Relaxed structures from a DFT study of SiBr2(CH3)2 adsorbed on W(110)

They can include metastable forms and reference structures, such as a clean host or a free molecule. Learned potentials proposed many of the starting structures, and made any amorphous part.

A slab (Br2C2H6SiW64), relaxed in rev-vdW-DF2 with the first 32 atoms held:
75
Lattice="10.9878 0 0 -3.6626 10.3594 0 0 0 27.5" pbc="T T F"
W 0 0 6
W 2.747 0 6
W 5.494 0 6
W 8.241 0 6
W -0.916 2.59 6
W 1.831 2.59 6
W 4.578 2.59 6
W 7.325 2.59 6
W -1.831 5.18 6
W 0.916 5.18 6
W 3.663 5.18 6
W 6.41 5.18 6
W -2.747 7.769 6
W 0 7.769 6
W 2.747 7.769 6
W 5.494 7.769 6
W 0.916 1.295 8.243
W 3.663 1.295 8.243
W 6.41 1.295 8.243
W 9.156 1.295 8.243
W 0 3.885 8.243
W 2.747 3.885 8.243
W 5.494 3.885 8.243
W 8.241 3.885 8.243
W -0.916 6.475 8.243
W 1.831 6.475 8.243
W 4.578 6.475 8.243
W 7.325 6.475 8.243
W -1.831 9.064 8.243
W 0.916 9.064 8.243
W 3.663 9.064 8.243
W 6.41 9.064 8.243
W 2.747 0 10.483
W 8.239 0.001 10.491
W 10.981 0.005 10.492
W -0.916 2.589 10.491
W 1.833 2.589 10.489
W 4.578 2.59 10.482
W 7.332 2.587 10.49
W -1.832 5.182 10.489
W 0.915 5.18 10.492
W 3.664 5.178 10.489
W 6.41 5.18 10.483
W -2.748 7.77 10.483
W -0.002 7.77 10.489
W 2.747 7.771 10.491
W 5.487 7.775 10.493
W 1.837 10.354 10.49
W 0.935 1.305 12.645
W 6.396 1.304 12.631
W 8.239 3.904 12.647
W 4.575 6.454 12.645
W 0.897 9.059 12.647
W 6.426 9.053 12.634
W 3.665 1.294 12.658
W 9.158 1.304 12.715
W 0.008 3.897 12.655
W 2.752 3.881 12.663
W 5.495 3.882 12.658
W -0.919 6.477 12.661
W 1.822 6.463 12.655
W 7.321 6.475 12.658
W -1.833 9.069 12.658
W 3.655 9.061 12.715
Br 9.419 1.415 15.52
H 5.871 1.675 15.48
Br 3.638 8.772 15.518
C 6.169 1.459 16.521
Si 7.681 0.392 16.602
H 5.327 0.952 17.017
H 6.364 2.42 17.024
H 5.508 9.699 18.278
C 4.611 10.332 18.317
H 8.517 0.895 18.866
H 3.823 9.796 18.866

A slab (Br2C2H6SiW64), relaxed in rev-vdW-DF2 with the first 32 atoms held:
75
Lattice="10.9878 0 0 -3.6626 10.3594 0 0 0 27.5" pbc="T T F"
W 0 0 6
W 2.747 0 6
W 5.494 0 6
W 8.241 0 6
W -0.916 2.59 6
W 1.831 2.59 6
W 4.578 2.59 6
W 7.325 2.59 6
W -1.831 5.18 6
W 0.916 5.18 6
W 3.663 5.18 6
W 6.41 5.18 6
W -2.747 7.769 6
W 0 7.769 6
W 2.747 7.769 6
W 5.494 7.769 6
W 0.916 1.295 8.243
W 3.663 1.295 8.243
W 6.41 1.295 8.243
W 9.156 1.295 8.243
W 0 3.885 8.243
W 2.747 3.885 8.243
W 5.494 3.885 8.243
W 8.241 3.885 8.243
W -0.916 6.475 8.243
W 1.831 6.475 8.243
W 4.578 6.475 8.243
W 7.325 6.475 8.243
W -1.831 9.064 8.243
W 0.916 9.064 8.243
W 3.663 9.064 8.243
W 6.41 9.064 8.243
W 0 0 10.492
W 5.493 0 10.483
W 8.239 0.001 10.489
W 1.832 2.591 10.491
W 4.571 2.593 10.49
W 7.326 2.59 10.482
W 10.07 2.591 10.489
W -1.832 5.18 10.483
W 0.923 5.175 10.492
W 3.664 5.179 10.491
W 6.404 5.185 10.49
W -2.745 7.769 10.489
W 0 7.769 10.483
W 2.754 7.764 10.492
W 5.493 7.769 10.491
W -0.915 10.357 10.489
W 3.664 1.276 12.647
W -0.019 3.875 12.645
W 5.506 3.876 12.631
W 1.815 6.486 12.634
W 7.344 6.48 12.647
W 3.665 9.086 12.645
W 0.907 1.282 12.655
W 6.408 1.297 12.658
W 9.151 1.298 12.663
W 2.745 3.877 12.715
W 8.238 3.885 12.658
W -0.914 6.471 12.658
W 4.585 6.479 12.715
W -1.828 9.062 12.661
W 0.92 9.064 12.658
W 6.419 9.077 12.655
H 6.025 3.505 15.467
Br 2.475 3.769 15.518
Br 4.598 6.767 15.518
C 5.728 3.716 16.509
Si 4.218 4.785 16.597
H 5.533 2.753 17.008
H 6.572 4.22 17.007
C 3.631 5.2 18.316
H 2.735 5.834 18.283
H 3.391 4.276 18.863
H 4.423 5.734 18.863

A slab (Br2C2H6SiW64), relaxed in rev-vdW-DF2 with the first 32 atoms held:
75
Lattice="10.9878 0 0 -3.6626 10.3594 0 0 0 27.5" pbc="T T F"
W 0 0 6
W 2.747 0 6
W 5.494 0 6
W 8.241 0 6
W -0.916 2.59 6
W 1.831 2.59 6
W 4.578 2.59 6
W 7.325 2.59 6
W -1.831 5.18 6
W 0.916 5.18 6
W 3.663 5.18 6
W 6.41 5.18 6
W -2.747 7.769 6
W 0 7.769 6
W 2.747 7.769 6
W 5.494 7.769 6
W 0.916 1.295 8.243
W 3.663 1.295 8.243
W 6.41 1.295 8.243
W 9.156 1.295 8.243
W 0 3.885 8.243
W 2.747 3.885 8.243
W 5.494 3.885 8.243
W 8.241 3.885 8.243
W -0.916 6.475 8.243
W 1.831 6.475 8.243
W 4.578 6.475 8.243
W 7.325 6.475 8.243
W -1.831 9.064 8.243
W 0.916 9.064 8.243
W 3.663 9.064 8.243
W 6.41 9.064 8.243
W 0.001 0.002 10.493
W 5.494 0.002 10.483
W 1.832 2.59 10.487
W 4.574 2.595 10.487
W 7.325 2.589 10.488
W 10.071 2.591 10.487
W -1.832 5.181 10.485
W 0.925 5.176 10.495
W 3.653 5.183 10.498
W 6.411 5.18 10.486
W -2.747 7.771 10.488
W 0.007 7.763 10.488
W 2.746 7.769 10.489
W 5.495 7.768 10.49
W -0.916 10.356 10.482
W 4.577 10.358 10.492
W 0.909 1.281 12.649
W 3.663 1.275 12.638
W -0.016 3.869 12.64
W 5.512 3.892 12.642
W -0.93 6.469 12.641
W 4.601 6.489 12.641
W 0.918 9.08 12.64
W 3.672 9.081 12.649
W 6.41 1.301 12.661
W 9.154 1.296 12.667
W 2.737 3.871 12.706
W 8.242 3.883 12.661
W 1.836 6.487 12.716
W 7.33 6.477 12.661
W -1.829 9.059 12.658
W 6.414 9.066 12.668
Br 3.132 3.52 15.511
H -0.388 4.164 15.479
Br 1.854 6.896 15.524
C -0.041 4.244 16.523
Si 1.689 4.899 16.624
H -0.095 3.245 16.982
H -0.727 4.924 17.054
C 2.353 5.145 18.347
H 3.381 5.531 18.32
H 2.35 4.187 18.89
H 1.722 5.859 18.895

A slab (Br2C2H6SiW64), relaxed in rev-vdW-DF2 with the first 32 atoms held:
75
Lattice="10.9878 0 0 -3.6626 10.3594 0 0 0 27.5" pbc="T T F"
W 0 0 6
W 2.747 0 6
W 5.494 0 6
W 8.241 0 6
W -0.916 2.59 6
W 1.831 2.59 6
W 4.578 2.59 6
W 7.325 2.59 6
W -1.831 5.18 6
W 0.916 5.18 6
W 3.663 5.18 6
W 6.41 5.18 6
W -2.747 7.769 6
W 0 7.769 6
W 2.747 7.769 6
W 5.494 7.769 6
W 0.916 1.295 8.243
W 3.663 1.295 8.243
W 6.41 1.295 8.243
W 9.156 1.295 8.243
W 0 3.885 8.243
W 2.747 3.885 8.243
W 5.494 3.885 8.243
W 8.241 3.885 8.243
W -0.916 6.475 8.243
W 1.831 6.475 8.243
W 4.578 6.475 8.243
W 7.325 6.475 8.243
W -1.831 9.064 8.243
W 0.916 9.064 8.243
W 3.663 9.064 8.243
W 6.41 9.064 8.243
W 5.484 0.004 10.495
W 10.987 0 10.486
W -0.915 2.591 10.488
W 1.836 2.585 10.487
W 4.577 2.59 10.487
W 7.327 2.589 10.487
W -1.83 5.181 10.492
W 0.916 5.178 10.483
W 3.663 5.183 10.482
W 6.408 5.178 10.493
W -2.748 7.771 10.49
W 0.001 7.77 10.489
W 2.741 7.776 10.488
W 5.494 7.768 10.488
W -0.905 10.356 10.498
W 4.579 10.358 10.485
W 0.898 1.288 12.642
W 6.426 1.311 12.64
W 2.746 3.904 12.638
W 5.501 3.899 12.649
W -0.925 6.458 12.649
W 1.829 6.459 12.64
W -1.854 9.05 12.642
W 3.678 9.07 12.641
W 3.673 1.309 12.707
W 9.156 1.297 12.66
W 0 3.879 12.661
W 8.243 3.884 12.666
W 4.576 6.479 12.658
W 7.321 6.473 12.668
W 0.911 9.052 12.716
W 6.406 9.063 12.661
H 6.819 1.004 15.465
Br 3.293 1.661 15.515
Br 0.903 8.645 15.525
C 6.473 0.934 16.511
Si 4.742 0.284 16.622
H 7.158 0.258 17.046
H 6.53 1.938 16.96
C 4.09 0.041 18.349
H -0.601 10.014 18.332
H 4.098 1 18.89
H 1.064 9.687 18.894

A slab (Br2C2H6SiW64), relaxed in rev-vdW-DF2 with the first 32 atoms held:
75
Lattice="10.9878 0 0 -3.6626 10.3594 0 0 0 27.5" pbc="T T F"
W 0 0 6
W 2.747 0 6
W 5.494 0 6
W 8.241 0 6
W -0.916 2.59 6
W 1.831 2.59 6
W 4.578 2.59 6
W 7.325 2.59 6
W -1.831 5.18 6
W 0.916 5.18 6
W 3.663 5.18 6
W 6.41 5.18 6
W -2.747 7.769 6
W 0 7.769 6
W 2.747 7.769 6
W 5.494 7.769 6
W 0.916 1.295 8.243
W 3.663 1.295 8.243
W 6.41 1.295 8.243
W 9.156 1.295 8.243
W 0 3.885 8.243
W 2.747 3.885 8.243
W 5.494 3.885 8.243
W 8.241 3.885 8.243
W -0.916 6.475 8.243
W 1.831 6.475 8.243
W 4.578 6.475 8.243
W 7.325 6.475 8.243
W -1.831 9.064 8.243
W 0.916 9.064 8.243
W 3.663 9.064 8.243
W 6.41 9.064 8.243
W 2.746 -0.001 10.488
W 5.493 0.001 10.486
W 8.239 0 10.49
W -0.915 2.591 10.493
W 1.833 2.588 10.486
W 4.58 2.589 10.485
W 7.326 2.59 10.488
W 0.915 5.181 10.487
W 3.656 5.187 10.495
W 6.402 5.184 10.488
W 9.154 5.178 10.482
W -2.745 7.77 10.483
W 0.006 7.767 10.488
W 2.753 7.761 10.498
W 5.494 7.768 10.489
W 7.324 10.357 10.493
W -0.011 3.873 12.649
W 2.737 3.863 12.639
W 5.494 3.868 12.64
W -0.934 6.468 12.638
W 7.34 6.481 12.64
W 0.916 9.082 12.643
W 3.669 9.089 12.642
W 6.422 9.078 12.649
W 0.917 1.292 12.666
W 3.66 1.294 12.66
W 6.41 1.298 12.661
W 9.156 1.298 12.667
W 8.235 3.885 12.658
W 1.821 6.46 12.708
W 4.588 6.482 12.716
W -1.826 9.067 12.661
H 3.165 3.569 15.437
Br 4.972 6.604 15.527
Br 1.368 6.683 15.52
C 3.11 3.91 16.485
Si 3.148 5.758 16.615
H 2.18 3.519 16.926
H 3.972 3.484 17.022
C 3.16 6.428 18.353
H 3.179 7.526 18.354
H 2.261 6.089 18.889
H 4.047 6.059 18.89
